Relaxed structures: Ag(111) on Ti-ended Ti2AlN(0001) (211 MAX structure)

The metal film is strained to fit the substrate, and the learned potential PET-MAD placed it. DFT then relaxed the substrate's upper half and the film's two nearest planes, with the rest of the film rigid.

The strained film alone (28 Ag atoms), relaxed in r2SCAN+rVV10:
28
Lattice="-5.9418 -5.1458 0 1.4855 -7.7187 0 0 0 31.7988" pbc="T T F"
Ag 0.058 -8.711 19.094
Ag -2.905 -8.464 19.106
Ag -3.14 -3.426 19.091
Ag -0.091 -3.5 19.249
Ag -4.492 -11.076 19.256
Ag -4.471 -6.019 19.294
Ag -1.433 -6.038 19.256
Ag -3.24 -9.327 21.618
Ag -0.534 -8.052 21.619
Ag -2.837 -6.33 21.6
Ag -0.029 -5.177 21.586
Ag -5.071 -4.466 21.6
Ag -2.271 -3.322 21.619
Ag 0.376 -2.173 21.6
Ag -4.296 -10.566 23.881
Ag -1.537 -9.464 23.881
Ag -3.871 -7.626 23.881
Ag -1.112 -6.523 23.881
Ag -3.447 -4.686 23.881
Ag -0.688 -3.583 23.881
Ag -0.264 -0.642 23.881
Ag -2.598 -10.812 26.234
Ag -4.932 -8.974 26.234
Ag -2.173 -7.871 26.234
Ag 0.585 -6.769 26.234
Ag -4.508 -6.033 26.234
Ag -1.749 -4.931 26.234
Ag -1.325 -1.99 26.234

The substrate's slab alone (14 Al, 14 N and 28 Ti atoms), relaxed in r2SCAN+rVV10:
56
Lattice="-5.9418 -5.1458 0 1.4855 -7.7187 0 0 0 31.7988" pbc="T T F"
Al -4.456 -11.149 5.5
Al -2.971 -8.576 5.5
Al 0 -8.576 5.5
Al -4.456 -6.003 5.5
Al -1.485 -6.003 5.5
Al -2.971 -3.431 5.5
Al 0 -3.431 5.5
Ti -4.456 -9.434 7.725
Ti -1.485 -9.434 7.725
Ti -2.971 -6.861 7.725
Ti 0 -6.861 7.725
Ti -4.456 -4.288 7.725
Ti -1.485 -4.288 7.725
Ti 0 -1.715 7.725
N -2.971 -10.292 8.906
N -4.456 -7.719 8.906
N -1.485 -7.719 8.906
N -2.971 -5.146 8.906
N 0 -5.146 8.906
N -1.485 -2.573 8.906
N 0 0 8.906
Ti -4.456 -11.149 10.068
Ti -2.971 -8.576 10.068
Ti 0 -8.576 10.068
Ti -4.456 -6.003 10.068
Ti -1.485 -6.003 10.068
Ti -2.971 -3.43 10.068
Ti 0 -3.43 10.068
Al -4.456 -9.434 12.303
Al -1.485 -9.434 12.303
Al -2.971 -6.861 12.303
Al 0 -6.861 12.303
Al -4.456 -4.288 12.303
Al -1.485 -4.288 12.303
Al 0 -1.715 12.303
Ti -4.458 -11.151 14.547
Ti -2.973 -8.578 14.547
Ti -0.002 -8.578 14.547
Ti -4.458 -6.005 14.547
Ti -1.487 -6.005 14.547
Ti -2.973 -3.432 14.547
Ti -0.002 -3.432 14.547
N -2.973 -10.293 15.709
N -4.459 -7.721 15.709
N -1.488 -7.721 15.709
N -2.973 -5.148 15.709
N -0.002 -5.148 15.709
N -1.488 -2.575 15.709
N -0.002 -0.002 15.709
Ti -4.458 -9.436 16.838
Ti -1.487 -9.436 16.838
Ti -2.973 -6.863 16.838
Ti -0.002 -6.863 16.838
Ti -4.458 -4.29 16.838
Ti -1.487 -4.29 16.838
Ti -0.002 -1.717 16.838

The strained film alone (28 Ag atoms), relaxed in r2SCAN+rVV10:
28
Lattice="-5.9418 -5.1458 0 1.4855 -7.7187 0 0 0 31.7988" pbc="T T F"
Ag -2.53 -10.519 19.266
Ag -4.864 -8.681 19.266
Ag -2.105 -7.578 19.266
Ag 0.653 -6.476 19.266
Ag -4.44 -5.74 19.266
Ag -1.681 -4.638 19.266
Ag -1.256 -1.697 19.266
Ag -3.597 -11.863 21.542
Ag -3.173 -8.923 21.542
Ag -0.414 -7.82 21.542
Ag -5.507 -7.085 21.542
Ag -2.748 -5.982 21.542
Ag 0.01 -4.88 21.542
Ag -2.324 -3.042 21.542
Ag -4.251 -10.262 23.809
Ag -1.492 -9.16 23.809
Ag -3.827 -7.322 23.809
Ag -1.068 -6.219 23.809
Ag -3.402 -4.381 23.809
Ag -0.643 -3.279 23.809
Ag -0.219 -0.338 23.809
Ag -2.553 -10.508 26.162
Ag -4.888 -8.67 26.162
Ag -2.129 -7.567 26.162
Ag 0.63 -6.464 26.162
Ag -4.463 -5.729 26.162
Ag -1.704 -4.627 26.162
Ag -1.28 -1.686 26.162
